Relaxed structures from a DFT study of N at the Σ5 (001) twist grain boundary in bcc Mo

They can include metastable forms and reference structures, such as a clean host or a free molecule. Learned potentials proposed many of the starting structures, and made any amorphous part.

A periodic cell (Mo164N), relaxed in r2SCAN with the first 32 atoms held:
165
Lattice="9.9636 0 0 0 9.9636 0 -1.9842 1.9842 26.1971" pbc="T T T"
Mo 8.542 0.077 0
Mo 5.398 1.915 0
Mo 3.56 5.059 0
Mo 0.416 6.897 0
Mo 2.547 2.244 0.391
Mo 6.412 4.729 0.389
Mo 7.529 7.226 0.391
Mo 1.431 9.711 0.389
Mo 3.637 0.346 1.726
Mo 0.344 1.646 1.73
Mo 8.619 5.328 1.726
Mo 5.326 6.629 1.73
Mo 7.367 2.426 1.924
Mo 4.48 3.487 1.946
Mo 1.596 4.55 1.923
Mo 2.384 7.408 1.924
Mo 9.462 8.469 1.946
Mo 6.578 9.532 1.923
Mo 4.986 2.981 24.251
Mo 1.066 5.079 24.274
Mo 3.925 5.868 24.273
Mo 0.004 7.963 24.251
Mo 6.049 10.062 24.274
Mo -1.057 10.85 24.273
Mo 1.845 2.138 24.471
Mo -1.837 3.827 24.467
Mo 6.827 7.12 24.471
Mo 3.145 8.81 24.467
Mo 6.228 4.914 25.808
Mo -1.239 6.03 25.807
Mo 1.246 9.896 25.808
Mo 3.743 11.012 25.807
Mo 8.488 0.496 3.415
Mo 5.457 1.497 3.409
Mo 2.485 2.454 3.397
Mo 9.464 3.487 3.407
Mo 6.48 4.52 3.394
Mo 3.507 5.476 3.416
Mo 0.475 6.479 3.41
Mo 7.466 7.433 3.397
Mo 4.482 8.468 3.403
Mo 1.498 9.504 3.391
Mo 3.488 0.488 4.94
Mo 0.495 1.505 4.939
Mo 8.469 5.469 4.943
Mo 5.476 6.485 4.939
Mo 7.469 2.489 4.982
Mo 4.485 3.485 4.997
Mo 1.498 4.483 4.989
Mo 2.486 7.471 4.98
Mo 9.466 8.467 4.994
Mo 6.481 9.463 4.986
Mo 5.475 1.495 6.543
Mo 2.49 2.492 6.545
Mo -0.496 3.488 6.542
Mo 6.473 4.482 6.537
Mo 0.496 6.475 6.543
Mo 7.473 7.469 6.543
Mo 4.487 8.465 6.53
Mo 1.49 9.47 6.525
Mo 3.49 5.471 6.553
Mo 8.471 10.458 6.551
Mo 0.494 1.501 8.083
Mo 7.48 2.49 8.108
Mo 8.459 5.478 8.101
Mo 5.48 6.469 8.083
Mo 2.494 7.469 8.098
Mo -0.5 8.457 8.139
Mo 6.478 9.472 8.137
Mo 3.481 10.463 8.092
Mo 4.487 3.469 8.153
Mo 1.492 4.496 8.151
Mo 4.521 8.463 9.635
Mo 1.459 9.468 9.628
Mo 5.479 1.485 9.669
Mo 2.499 2.523 9.699
Mo -0.479 3.488 9.678
Mo 6.458 4.478 9.672
Mo 3.479 5.442 9.703
Mo 0.5 6.484 9.669
Mo 7.488 7.508 9.699
Mo 8.454 10.421 9.703
Mo 0.503 1.509 11.139
Mo 5.479 6.457 11.139
Mo 2.623 7.57 11.15
Mo 7.575 2.556 11.175
Mo 8.367 5.407 11.178
Mo 3.355 10.354 11.153
Mo 4.658 3.29 11.385
Mo 1.321 4.676 11.389
Mo -0.325 8.315 11.36
Mo 6.305 9.614 11.363
Mo 2.426 2.767 12.694
Mo 3.554 5.199 12.698
Mo 7.446 7.717 12.686
Mo 8.499 10.213 12.689
N 2.989 8.966 12.832
Mo -0.431 3.048 13.098
Mo 6.412 4.918 13.1
Mo 4.741 7.879 13.242
Mo 1.237 10.052 13.249
Mo 6.702 2.044 13.493
Mo -0.718 5.922 13.495
Mo 1.771 7.086 13.481
Mo 4.212 10.845 13.483
Mo 4.829 3.12 14.824
Mo 1.156 4.843 14.818
Mo -0.15 8.125 14.842
Mo 6.134 9.801 14.836
Mo 1.935 1.912 15.042
Mo 7.975 3.983 15.04
Mo 4.049 6.052 15.043
Mo 6.945 6.864 15.036
Mo -0.962 11.064 15.038
Mo 2.993 8.964 15.054
Mo 6.938 1.984 16.506
Mo -0.009 3.008 16.52
Mo 2.992 3.982 16.521
Mo 5.992 4.957 16.525
Mo -0.956 5.979 16.51
Mo 1.957 6.973 16.494
Mo 4.989 7.976 16.533
Mo 7.974 8.963 16.526
Mo 0.995 9.953 16.538
Mo 4.026 10.955 16.499
Mo 1.997 1.984 18.102
Mo 4.974 2.987 18.051
Mo 7.974 3.98 18.107
Mo 1.009 4.978 18.053
Mo 3.989 5.976 18.094
Mo 6.979 6.961 18.104
Mo -0.009 7.972 18.053
Mo 2.992 8.962 18.102
Mo 5.992 9.956 18.057
Mo -0.993 10.964 18.097
Mo 6.974 1.99 19.648
Mo 1.993 6.973 19.643
Mo 0.003 2.988 19.656
Mo 2.993 3.978 19.653
Mo 5.985 4.973 19.662
Mo -0.992 5.974 19.656
Mo 4.984 7.968 19.662
Mo 7.975 8.959 19.655
Mo 1.003 9.957 19.667
Mo 3.989 10.954 19.652
Mo 4.985 2.985 21.201
Mo 1.001 4.982 21.208
Mo 3.987 5.969 21.215
Mo 0.003 7.966 21.202
Mo 5.982 9.964 21.209
Mo -0.994 10.951 21.216
Mo 1.988 1.989 21.255
Mo 7.986 3.977 21.258
Mo 6.969 6.97 21.256
Mo 3.004 8.959 21.257
Mo 6.976 2.007 22.784
Mo 0.005 2.983 22.792
Mo 2.996 3.958 22.789
Mo 6.021 4.98 22.804
Mo -1.03 5.966 22.802
Mo 1.994 6.989 22.782
Mo 4.986 7.964 22.794
Mo 7.978 8.939 22.789
Mo 1.04 9.963 22.805
Mo 3.952 10.949 22.8

A periodic cell (Mo164N), relaxed in r2SCAN with the first 32 atoms held:
165
Lattice="9.9636 0 0 0 9.9636 0 -1.9842 1.9842 26.1971" pbc="T T T"
Mo 8.542 0.077 0
Mo 5.398 1.915 0
Mo 3.56 5.059 0
Mo 0.416 6.897 0
Mo 2.547 2.244 0.391
Mo 6.412 4.729 0.389
Mo 7.529 7.226 0.391
Mo 1.431 9.711 0.389
Mo 3.637 0.346 1.726
Mo 0.344 1.646 1.73
Mo 8.619 5.328 1.726
Mo 5.326 6.629 1.73
Mo 7.367 2.426 1.924
Mo 4.48 3.487 1.946
Mo 1.596 4.55 1.923
Mo 2.384 7.408 1.924
Mo 9.462 8.469 1.946
Mo 6.578 9.532 1.923
Mo 4.986 2.981 24.251
Mo 1.066 5.079 24.274
Mo 3.925 5.868 24.273
Mo 0.004 7.963 24.251
Mo 6.049 10.062 24.274
Mo -1.057 10.85 24.273
Mo 1.845 2.138 24.471
Mo -1.837 3.827 24.467
Mo 6.827 7.12 24.471
Mo 3.145 8.81 24.467
Mo 6.228 4.914 25.808
Mo -1.239 6.03 25.807
Mo 1.246 9.896 25.808
Mo 3.743 11.012 25.807
Mo 8.488 0.494 3.412
Mo 5.458 1.495 3.405
Mo 2.485 2.452 3.393
Mo 9.464 3.486 3.402
Mo 6.48 4.519 3.394
Mo 3.508 5.473 3.412
Mo 0.474 6.476 3.406
Mo 7.463 7.431 3.394
Mo 4.481 8.466 3.402
Mo 1.498 9.504 3.377
Mo 3.489 0.485 4.935
Mo 0.493 1.503 4.935
Mo 8.47 5.463 4.942
Mo 5.478 6.48 4.941
Mo 7.468 2.484 4.982
Mo 4.486 3.483 4.998
Mo 1.499 4.477 4.986
Mo 2.489 7.464 4.975
Mo 9.462 8.461 4.991
Mo 6.479 9.46 4.987
Mo 5.481 1.492 6.535
Mo 2.493 2.486 6.542
Mo -0.496 3.484 6.538
Mo 6.476 4.48 6.54
Mo 0.496 6.466 6.533
Mo 7.468 7.462 6.546
Mo 4.49 8.46 6.531
Mo 1.492 9.465 6.478
Mo 8.469 10.451 6.547
Mo 3.495 5.463 6.553
Mo 0.488 1.492 8.078
Mo 7.481 2.483 8.102
Mo 1.495 4.475 8.148
Mo 8.46 5.471 8.095
Mo 5.483 6.464 8.089
Mo 2.505 7.445 8.084
Mo -0.511 8.438 8.133
Mo 3.498 10.46 8.085
Mo 4.491 3.469 8.156
Mo 6.476 9.463 8.154
Mo 1.478 9.449 9.459
Mo 0.5 6.457 9.649
Mo 5.491 1.49 9.651
Mo 2.51 2.518 9.707
Mo -0.47 3.465 9.684
Mo 6.469 4.475 9.676
Mo 3.481 5.424 9.717
Mo 7.489 7.511 9.721
Mo 4.508 8.453 9.657
Mo 8.454 10.401 9.706
Mo 0.518 1.414 11.149
Mo 5.476 6.458 11.138
Mo 7.599 2.54 11.169
Mo 8.378 5.414 11.169
Mo 2.592 7.53 11.177
Mo 3.352 10.353 11.211
Mo 4.685 3.259 11.4
Mo 1.308 4.648 11.385
Mo -0.214 8.259 11.447
Mo 6.205 9.656 11.412
N 1.562 9.422 11.531
Mo 2.411 2.759 12.698
Mo 3.565 5.186 12.687
Mo 7.406 7.748 12.667
Mo 8.443 10.199 12.692
Mo -0.396 3.007 13.11
Mo 6.373 4.966 13.133
Mo 4.686 7.919 13.216
Mo 6.737 2.075 13.485
Mo -0.765 5.937 13.478
Mo 1.813 6.984 13.521
Mo 1.151 10.045 13.456
Mo 4.179 10.916 13.5
Mo 4.848 3.126 14.846
Mo 1.135 4.851 14.832
Mo 6.093 9.85 14.835
Mo -0.109 8.098 14.854
Mo 7.978 3.999 15.034
Mo 4.056 6.064 15.037
Mo 6.929 6.897 15.029
Mo 2.986 8.979 15.019
Mo -0.972 11.058 15.048
Mo 1.955 1.956 15.092
Mo 6.938 2.001 16.506
Mo -0.012 3.017 16.528
Mo 2.994 3.999 16.525
Mo 5.992 4.974 16.519
Mo -0.959 5.987 16.511
Mo 1.961 6.987 16.518
Mo 4.978 7.996 16.523
Mo 7.969 8.975 16.506
Mo 4.019 10.963 16.526
Mo 0.996 9.958 16.574
Mo 1.995 1.996 18.122
Mo 4.977 2.997 18.059
Mo 7.971 3.994 18.107
Mo 1.006 4.99 18.062
Mo 3.992 5.987 18.098
Mo 6.975 6.978 18.099
Mo -0.012 7.978 18.061
Mo 2.991 8.97 18.107
Mo 5.99 9.967 18.06
Mo -0.995 10.969 18.1
Mo 6.973 1.997 19.651
Mo 0.002 2.994 19.662
Mo 2.993 3.986 19.658
Mo 5.987 4.984 19.662
Mo -0.992 5.982 19.66
Mo 1.993 6.98 19.652
Mo 4.985 7.975 19.662
Mo 7.973 8.966 19.651
Mo 1.003 9.962 19.681
Mo 3.99 10.962 19.662
Mo 4.987 2.99 21.203
Mo 1 4.987 21.211
Mo 3.989 5.974 21.217
Mo 0.002 7.97 21.204
Mo 5.982 9.969 21.21
Mo -0.995 10.957 21.218
Mo 1.988 1.994 21.263
Mo 7.985 3.984 21.259
Mo 6.969 6.975 21.254
Mo 3.005 8.963 21.26
Mo 6.976 2.01 22.786
Mo 0.004 2.985 22.795
Mo 2.997 3.96 22.791
Mo 6.021 4.983 22.805
Mo -1.03 5.969 22.803
Mo 1.994 6.991 22.785
Mo 4.986 7.968 22.795
Mo 7.978 8.941 22.789
Mo 1.039 9.965 22.809
Mo 3.953 10.951 22.803

A periodic cell (Mo164N), relaxed in r2SCAN with the first 32 atoms held:
165
Lattice="9.9636 0 0 0 9.9636 0 -1.9842 1.9842 26.1971" pbc="T T T"
Mo 8.542 0.077 0
Mo 5.398 1.915 0
Mo 3.56 5.059 0
Mo 0.416 6.897 0
Mo 2.547 2.244 0.391
Mo 6.412 4.729 0.389
Mo 7.529 7.226 0.391
Mo 1.431 9.711 0.389
Mo 3.637 0.346 1.726
Mo 0.344 1.646 1.73
Mo 8.619 5.328 1.726
Mo 5.326 6.629 1.73
Mo 7.367 2.426 1.924
Mo 4.48 3.487 1.946
Mo 1.596 4.55 1.923
Mo 2.384 7.408 1.924
Mo 9.462 8.469 1.946
Mo 6.578 9.532 1.923
Mo 4.986 2.981 24.251
Mo 1.066 5.079 24.274
Mo 3.925 5.868 24.273
Mo 0.004 7.963 24.251
Mo 6.049 10.062 24.274
Mo -1.057 10.85 24.273
Mo 1.845 2.138 24.471
Mo -1.837 3.827 24.467
Mo 6.827 7.12 24.471
Mo 3.145 8.81 24.467
Mo 6.228 4.914 25.808
Mo -1.239 6.03 25.807
Mo 1.246 9.896 25.808
Mo 3.743 11.012 25.807
Mo 8.49 0.498 3.412
Mo 5.457 1.499 3.405
Mo 2.483 2.457 3.393
Mo 9.463 3.488 3.406
Mo 6.479 4.521 3.39
Mo 3.506 5.479 3.412
Mo 0.473 6.479 3.405
Mo 7.467 7.435 3.394
Mo 4.483 8.47 3.387
Mo 1.498 9.507 3.389
Mo 3.484 0.495 4.933
Mo 0.491 1.51 4.941
Mo 8.471 5.474 4.941
Mo 5.478 6.487 4.934
Mo 7.468 2.497 4.981
Mo 4.484 3.491 4.994
Mo 1.497 4.484 4.99
Mo 2.485 7.474 4.975
Mo 9.466 8.471 4.996
Mo 6.482 9.469 4.983
Mo 5.474 1.503 6.532
Mo 2.484 2.503 6.544
Mo 9.465 3.492 6.545
Mo 6.473 4.487 6.533
Mo 3.487 5.479 6.549
Mo 0.491 6.478 6.534
Mo 7.474 7.477 6.539
Mo 4.485 8.471 6.481
Mo 1.487 9.476 6.526
Mo 8.475 0.503 6.553
Mo 0.49 1.506 8.089
Mo 7.48 2.497 8.102
Mo 8.459 5.485 8.096
Mo 5.486 6.477 8.077
Mo 2.477 7.471 8.094
Mo 6.49 9.492 8.13
Mo 3.47 10.486 8.077
Mo 4.483 3.491 8.15
Mo 1.488 4.497 8.155
Mo -0.497 8.467 8.157
Mo 4.503 8.482 9.46
Mo 5.477 1.511 9.648
Mo 2.498 2.542 9.713
Mo -0.489 3.492 9.682
Mo 6.449 4.503 9.678
Mo 3.469 5.449 9.709
Mo 0.487 6.479 9.65
Mo 7.487 7.529 9.702
Mo 1.472 9.479 9.65
Mo 8.452 10.418 9.724
Mo 0.503 1.51 11.138
Mo 5.46 6.554 11.147
Mo 7.562 2.551 11.166
Mo 8.342 5.426 11.171
Mo 2.626 7.576 11.211
Mo 3.384 10.397 11.179
Mo 4.672 3.319 11.382
Mo 1.295 4.712 11.404
Mo -0.225 8.275 11.41
Mo 6.195 9.672 11.449
N 4.418 8.51 11.531
Mo 2.414 2.782 12.682
Mo 3.572 5.207 12.7
Mo 7.499 7.731 12.69
Mo 8.536 10.184 12.668
Mo -0.392 3.005 13.129
Mo 6.382 4.957 13.112
Mo 1.294 10.014 13.221
Mo 6.75 2.032 13.477
Mo -0.751 5.895 13.487
Mo 1.806 7.016 13.498
Mo 4.83 7.886 13.454
Mo 4.171 10.948 13.523
Mo 4.85 3.113 14.836
Mo 1.138 4.837 14.841
Mo -0.109 8.08 14.839
Mo 6.094 9.83 14.851
Mo 1.931 1.901 15.036
Mo 7.972 3.968 15.034
Mo 6.957 6.869 15.048
Mo 2.999 8.952 15.02
Mo -0.945 11.03 15.029
Mo 4.03 6.009 15.091
Mo 6.945 1.978 16.507
Mo -0.007 2.991 16.512
Mo 2.991 3.966 16.526
Mo 5.997 4.948 16.533
Mo -0.954 5.965 16.511
Mo 1.965 6.966 16.522
Mo 7.979 8.952 16.506
Mo 1.006 9.933 16.528
Mo 4.023 10.942 16.523
Mo 4.988 7.971 16.569
Mo 1.995 1.975 18.106
Mo 4.978 2.975 18.058
Mo 7.978 3.967 18.106
Mo 1.007 4.968 18.061
Mo 3.992 5.965 18.114
Mo 6.982 6.956 18.108
Mo -0.006 7.962 18.056
Mo 2.994 8.954 18.108
Mo 5.996 9.951 18.064
Mo -0.987 10.947 18.092
Mo 6.975 1.982 19.651
Mo 0.002 2.978 19.656
Mo 2.993 3.969 19.658
Mo 5.987 4.967 19.667
Mo -0.99 5.967 19.659
Mo 1.993 6.965 19.653
Mo 4.986 7.962 19.676
Mo 7.977 8.953 19.651
Mo 1.003 9.95 19.667
Mo 3.989 10.948 19.661
Mo 4.987 2.979 21.203
Mo 1 4.976 21.21
Mo 3.989 5.963 21.222
Mo 0.003 7.961 21.203
Mo 5.984 9.959 21.211
Mo -0.992 10.946 21.214
Mo 1.988 1.984 21.258
Mo 7.987 3.971 21.259
Mo 6.971 6.964 21.259
Mo 3.003 8.955 21.26
Mo 6.977 2.005 22.785
Mo 0.004 2.981 22.793
Mo 2.996 3.955 22.791
Mo 6.022 4.978 22.806
Mo -1.028 5.964 22.804
Mo 1.994 6.987 22.785
Mo 4.986 7.963 22.798
Mo 7.978 8.938 22.789
Mo 1.039 9.96 22.806
Mo 3.952 10.946 22.802

A periodic cell (Mo164N), relaxed in r2SCAN with the first 32 atoms held:
165
Lattice="9.9636 0 0 0 9.9636 0 -1.9842 1.9842 26.1971" pbc="T T T"
Mo 8.542 0.077 0
Mo 5.398 1.915 0
Mo 3.56 5.059 0
Mo 0.416 6.897 0
Mo 2.547 2.244 0.391
Mo 6.412 4.729 0.389
Mo 7.529 7.226 0.391
Mo 1.431 9.711 0.389
Mo 3.637 0.346 1.726
Mo 0.344 1.646 1.73
Mo 8.619 5.328 1.726
Mo 5.326 6.629 1.73
Mo 7.367 2.426 1.924
Mo 4.48 3.487 1.946
Mo 1.596 4.55 1.923
Mo 2.384 7.408 1.924
Mo 9.462 8.469 1.946
Mo 6.578 9.532 1.923
Mo 4.986 2.981 24.251
Mo 1.066 5.079 24.274
Mo 3.925 5.868 24.273
Mo 0.004 7.963 24.251
Mo 6.049 10.062 24.274
Mo -1.057 10.85 24.273
Mo 1.845 2.138 24.471
Mo -1.837 3.827 24.467
Mo 6.827 7.12 24.471
Mo 3.145 8.81 24.467
Mo 6.228 4.914 25.808
Mo -1.239 6.03 25.807
Mo 1.246 9.896 25.808
Mo 3.743 11.012 25.807
Mo 8.488 0.495 3.414
Mo 5.456 1.497 3.404
Mo 2.482 2.451 3.396
Mo 9.464 3.488 3.403
Mo 6.479 4.52 3.39
Mo 3.507 5.478 3.415
Mo 0.475 6.479 3.405
Mo 7.464 7.434 3.395
Mo 4.481 8.469 3.401
Mo 1.498 9.504 3.389
Mo 3.486 0.487 4.943
Mo 0.494 1.505 4.94
Mo 8.468 5.47 4.939
Mo 5.475 6.486 4.939
Mo 7.468 2.489 4.979
Mo 4.484 3.485 4.993
Mo 1.498 4.483 4.986
Mo 2.487 7.473 4.982
Mo 9.465 8.469 4.997
Mo 6.479 9.463 4.989
Mo 5.475 1.491 6.523
Mo 2.485 2.492 6.548
Mo 9.463 3.484 6.531
Mo 6.475 4.487 6.525
Mo 0.493 6.478 6.524
Mo 7.476 7.473 6.546
Mo 4.488 8.463 6.53
Mo 1.486 9.472 6.525
Mo 3.492 5.473 6.556
Mo 8.465 10.455 6.553
Mo 0.486 1.494 8.085
Mo 7.488 2.488 8.099
Mo 4.503 3.471 8.115
Mo 1.472 4.495 8.114
Mo 8.449 5.479 8.093
Mo 5.485 6.476 8.085
Mo 2.509 7.473 8.098
Mo -0.498 8.462 8.146
Mo 6.475 9.467 8.143
Mo 3.465 10.458 8.092
Mo 5.473 1.482 9.604
Mo 0.502 6.486 9.606
Mo 1.469 9.469 9.648
Mo 2.503 2.562 9.723
Mo -0.465 3.486 9.666
Mo 6.442 4.481 9.659
Mo 3.472 5.402 9.724
Mo 7.489 7.523 9.71
Mo 4.508 8.462 9.654
Mo 8.45 10.407 9.713
Mo 0.48 1.457 11.133
N 2.993 3.981 11.14
Mo 5.498 6.51 11.132
Mo 7.601 2.576 11.162
Mo 8.334 5.391 11.167
Mo 2.609 7.58 11.189
Mo 3.363 10.344 11.194
Mo -0.231 8.208 11.421
Mo 6.207 9.725 11.424
Mo 4.848 3.045 11.57
Mo 1.13 4.906 11.563
Mo 2.363 2.723 12.708
Mo 3.617 5.243 12.707
Mo 7.404 7.768 12.664
Mo 8.536 10.165 12.665
Mo -0.323 2.984 13.176
Mo 6.308 4.979 13.175
Mo 4.668 7.965 13.207
Mo 1.313 9.965 13.213
Mo 6.801 2.036 13.5
Mo -0.814 5.932 13.499
Mo 1.81 7.019 13.495
Mo 4.175 10.91 13.498
Mo 1.12 4.866 14.846
Mo -0.115 8.077 14.848
Mo 6.101 9.849 14.844
Mo 4.867 3.095 14.852
Mo 1.927 1.891 15.047
Mo 7.975 3.983 15.027
Mo 4.06 6.071 15.044
Mo 6.932 6.897 15.034
Mo 2.994 8.964 15.032
Mo -0.945 11.029 15.036
Mo 6.946 1.989 16.517
Mo -0.008 3.006 16.52
Mo 2.993 3.981 16.511
Mo 5.994 4.957 16.525
Mo -0.96 5.974 16.522
Mo 1.961 6.968 16.517
Mo 4.984 7.99 16.527
Mo 7.974 8.962 16.506
Mo 1.001 9.936 16.533
Mo 4.025 10.958 16.522
Mo 1.996 1.986 18.104
Mo 4.977 2.986 18.06
Mo 7.975 3.98 18.104
Mo 1.008 4.977 18.062
Mo 3.992 5.974 18.096
Mo 6.98 6.968 18.106
Mo -0.006 7.968 18.057
Mo 2.993 8.961 18.107
Mo 5.991 9.96 18.06
Mo -0.991 10.956 18.098
Mo 1.994 6.97 19.65
Mo 6.976 1.99 19.651
Mo 0.003 2.985 19.659
Mo 2.993 3.977 19.652
Mo 5.986 4.974 19.664
Mo -0.992 5.973 19.66
Mo 4.985 7.968 19.661
Mo 7.975 8.959 19.652
Mo 1.005 9.956 19.668
Mo 3.99 10.955 19.659
Mo 4.986 2.984 21.203
Mo 1.001 4.981 21.21
Mo 3.99 5.969 21.217
Mo 0.005 7.965 21.201
Mo 5.982 9.964 21.209
Mo -0.993 10.95 21.218
Mo 1.987 1.988 21.257
Mo 7.986 3.977 21.257
Mo 6.97 6.97 21.258
Mo 3.004 8.959 21.258
Mo 6.977 2.007 22.785
Mo 0.005 2.983 22.794
Mo 2.996 3.957 22.788
Mo 6.021 4.98 22.806
Mo -1.03 5.966 22.802
Mo 1.995 6.989 22.784
Mo 4.987 7.965 22.794
Mo 7.978 8.939 22.788
Mo 1.04 9.963 22.806
Mo 3.953 10.948 22.802

A periodic cell (Mo164N), relaxed in r2SCAN with the first 32 atoms held:
165
Lattice="9.9636 0 0 0 9.9636 0 -1.9842 1.9842 26.1971" pbc="T T T"
Mo 8.542 0.077 0
Mo 5.398 1.915 0
Mo 3.56 5.059 0
Mo 0.416 6.897 0
Mo 2.547 2.244 0.391
Mo 6.412 4.729 0.389
Mo 7.529 7.226 0.391
Mo 1.431 9.711 0.389
Mo 3.637 0.346 1.726
Mo 0.344 1.646 1.73
Mo 8.619 5.328 1.726
Mo 5.326 6.629 1.73
Mo 7.367 2.426 1.924
Mo 4.48 3.487 1.946
Mo 1.596 4.55 1.923
Mo 2.384 7.408 1.924
Mo 9.462 8.469 1.946
Mo 6.578 9.532 1.923
Mo 4.986 2.981 24.251
Mo 1.066 5.079 24.274
Mo 3.925 5.868 24.273
Mo 0.004 7.963 24.251
Mo 6.049 10.062 24.274
Mo -1.057 10.85 24.273
Mo 1.845 2.138 24.471
Mo -1.837 3.827 24.467
Mo 6.827 7.12 24.471
Mo 3.145 8.81 24.467
Mo 6.228 4.914 25.808
Mo -1.239 6.03 25.807
Mo 1.246 9.896 25.808
Mo 3.743 11.012 25.807
Mo 8.486 0.492 3.416
Mo 5.455 1.495 3.411
Mo 2.481 2.449 3.399
Mo 9.46 3.482 3.411
Mo 6.477 4.516 3.392
Mo 3.505 5.471 3.415
Mo 0.472 6.475 3.405
Mo 7.46 7.431 3.394
Mo 4.478 8.467 3.403
Mo 1.494 9.502 3.391
Mo 3.481 0.484 4.944
Mo 0.488 1.499 4.947
Mo 8.463 5.46 4.941
Mo 5.472 6.478 4.942
Mo 7.464 2.481 4.985
Mo 4.482 3.476 5.002
Mo 1.494 4.473 4.984
Mo 2.481 7.466 4.976
Mo 9.456 8.461 4.994
Mo 6.472 9.458 4.992
Mo 5.468 1.488 6.546
Mo 6.469 4.478 6.531
Mo 3.486 5.463 6.548
Mo 0.489 6.466 6.518
Mo 7.464 7.466 6.542
Mo 4.48 8.459 6.534
Mo 1.486 9.458 6.524
Mo 2.482 2.48 6.554
Mo 9.459 3.474 6.556
Mo 8.461 10.448 6.551
Mo 0.482 1.471 8.101
Mo 7.468 2.476 8.106
Mo 1.499 4.49 8.106
Mo 8.447 5.462 8.091
Mo 5.467 6.458 8.088
Mo 2.506 7.462 8.085
Mo -0.517 8.442 8.137
Mo 6.455 9.455 8.145
Mo 3.469 10.464 8.099
Mo 4.475 3.471 8.165
Mo 0.495 6.477 9.581
Mo 1.471 9.422 9.634
Mo 5.454 1.488 9.663
Mo 2.476 2.534 9.734
Mo -0.429 3.484 9.709
Mo 6.457 4.465 9.658
Mo 3.474 5.431 9.712
Mo 7.471 7.498 9.704
Mo 4.502 8.461 9.659
Mo 8.417 10.38 9.693
Mo 5.462 6.466 11.131
Mo 0.4 1.225 11.164
Mo 7.563 2.537 11.156
N 1.005 3.184 11.244
Mo 8.315 5.4 11.181
Mo 2.615 7.55 11.186
Mo 3.354 10.372 11.174
Mo 4.705 3.3 11.408
Mo 6.257 9.646 11.38
Mo -0.218 8.141 11.464
Mo 1.044 5.136 11.714
Mo 2.45 2.788 12.644
Mo 3.54 5.219 12.68
Mo 7.383 7.742 12.657
Mo 8.501 10.135 12.72
Mo -0.316 2.962 13.193
Mo 6.313 4.985 13.175
Mo 4.647 7.98 13.18
Mo 1.424 9.937 13.191
Mo 6.769 2.064 13.468
Mo -0.835 5.964 13.534
Mo 4.239 10.899 13.461
Mo 1.831 7.107 13.555
Mo 4.868 3.114 14.835
Mo 6.127 9.849 14.832
Mo 1.121 4.89 14.864
Mo -0.118 8.119 14.864
Mo 1.972 1.928 15
Mo 7.995 3.993 15.008
Mo 4.047 6.07 15.03
Mo 6.933 6.902 15.037
Mo -0.923 11.068 15.029
Mo 3.018 8.991 15.055
Mo 6.956 2.005 16.497
Mo 0.013 3.02 16.51
Mo 3.002 3.992 16.497
Mo 5.994 4.97 16.52
Mo -0.952 5.99 16.533
Mo 1.974 6.982 16.532
Mo 4.995 7.997 16.521
Mo 7.984 8.979 16.514
Mo 1.019 9.966 16.527
Mo 4.04 10.975 16.507
Mo 4.985 2.998 18.05
Mo 2.006 1.997 18.091
Mo 7.983 3.991 18.096
Mo 1.017 4.985 18.061
Mo 4.002 5.983 18.093
Mo 6.987 6.977 18.103
Mo 0.003 7.982 18.058
Mo 3.004 8.972 18.111
Mo 6.001 9.971 18.054
Mo -0.98 10.972 18.092
Mo 6.982 1.999 19.643
Mo 3.001 3.984 19.646
Mo 0.01 2.995 19.654
Mo 5.994 4.982 19.662
Mo -0.986 5.982 19.661
Mo 2 6.98 19.654
Mo 4.991 7.976 19.658
Mo 7.982 8.969 19.651
Mo 1.011 9.966 19.663
Mo 3.998 10.965 19.654
Mo 4.992 2.99 21.199
Mo 1.005 4.986 21.208
Mo 3.994 5.974 21.214
Mo 0.01 7.973 21.201
Mo 5.988 9.97 21.205
Mo -0.987 10.957 21.214
Mo 1.994 1.994 21.251
Mo 7.991 3.982 21.255
Mo 6.975 6.975 21.256
Mo 3.01 8.965 21.259
Mo 6.979 2.01 22.782
Mo 0.007 2.986 22.791
Mo 2.999 3.961 22.786
Mo 6.024 4.984 22.805
Mo -1.027 5.969 22.801
Mo 1.997 6.992 22.785
Mo 4.989 7.969 22.792
Mo 7.981 8.942 22.787
Mo 1.042 9.967 22.805
Mo 3.956 10.953 22.8
